Relaxed crystal structures

ZnGa3ON3 (P3m1), relaxed in r2SCAN:
{"group": "P3m1", "cell": {"a": 3.194, "c": 10.433}, "sites": [["Zn", "1b", "1/3", "2/3", 0], ["N", "1b", "1/3", "2/3", 0.1876], ["Ga", "1c", "2/3", "1/3", 0.245], ["N", "1c", "2/3", "1/3", 0.4353], ["Ga", "1b", "1/3", "2/3", 0.4928], ["N", "1b", "1/3", "2/3", 0.6833], ["Ga", "1c", "2/3", "1/3", 0.7395], ["O", "1c", "2/3", "1/3", 0.9215]]}

ZnGa3ON3 (R3m), relaxed in r2SCAN:
{"group": "R3m", "cell": {"a": 3.188, "c": 31.415}, "sites": [["Zn", "3a", 0, 0, 0], ["N", "3a", 0, 0, 0.0621], ["Ga", "3a", 0, 0, 0.7481], ["N", "3a", 0, 0, 0.8112], ["Ga", "3a", 0, 0, 0.4975], ["N", "3a", 0, 0, 0.5606], ["Ga", "3a", 0, 0, 0.2465], ["O", "3a", 0, 0, 0.3068]]}

ZnGa4ON4 (R3m), relaxed in r2SCAN:
{"group": "R3m", "cell": {"a": 3.191, "c": 39.133}, "sites": [["Zn", "3a", 0, 0, 0], ["N", "3a", 0, 0, 0.0498], ["Ga", "3a", 0, 0, 0.3987], ["N", "3a", 0, 0, 0.4493], ["Ga", "3a", 0, 0, 0.1315], ["N", "3a", 0, 0, 0.1821], ["Ga", "3a", 0, 0, 0.8645], ["N", "3a", 0, 0, 0.9151], ["Ga", "3a", 0, 0, 0.2637], ["O", "3a", 0, 0, 0.312]]}

ZnGa4ON4 (P63mc), relaxed in r2SCAN:
{"group": "P6_3mc", "cell": {"a": 3.193, "c": 26.071}, "sites": [["Zn", "2b", "1/3", "2/3", 0], ["N", "2b", "1/3", "2/3", 0.0749], ["Ga", "2b", "1/3", "2/3", 0.5981], ["N", "2b", "1/3", "2/3", 0.6741], ["Ga", "2b", "1/3", "2/3", 0.1974], ["N", "2b", "1/3", "2/3", 0.2734], ["Ga", "2b", "1/3", "2/3", 0.7968], ["N", "2b", "1/3", "2/3", 0.8727], ["Ga", "2b", "1/3", "2/3", 0.3955], ["O", "2b", "1/3", "2/3", 0.4682]]}

ZnGa4ON4 (P3m1), relaxed in r2SCAN:
{"group": "P3m1", "cell": {"a": 3.192, "c": 26.065}, "sites": [["Zn", "1b", "1/3", "2/3", 0], ["N", "1b", "1/3", "2/3", 0.0749], ["Ga", "1c", "2/3", "1/3", 0.0976], ["O", "1c", "2/3", "1/3", 0.1703], ["Zn", "1b", "1/3", "2/3", 0.2021], ["N", "1b", "1/3", "2/3", 0.277], ["Ga", "1c", "2/3", "1/3", 0.3002], ["N", "1c", "2/3", "1/3", 0.3762], ["Ga", "1b", "1/3", "2/3", 0.3996], ["N", "1b", "1/3", "2/3", 0.4755], ["Ga", "1c", "2/3", "1/3", 0.4988], ["N", "1c", "2/3", "1/3", 0.5748], ["Ga", "1b", "1/3", "2/3", 0.5982], ["N", "1b", "1/3", "2/3", 0.6741], ["Ga", "1c", "2/3", "1/3", 0.6974], ["N", "1c", "2/3", "1/3", 0.7734], ["Ga", "1b", "1/3", "2/3", 0.7968], ["N", "1b", "1/3", "2/3", 0.8727], ["Ga", "1c", "2/3", "1/3", 0.8955], ["O", "1c", "2/3", "1/3", 0.9682]]}
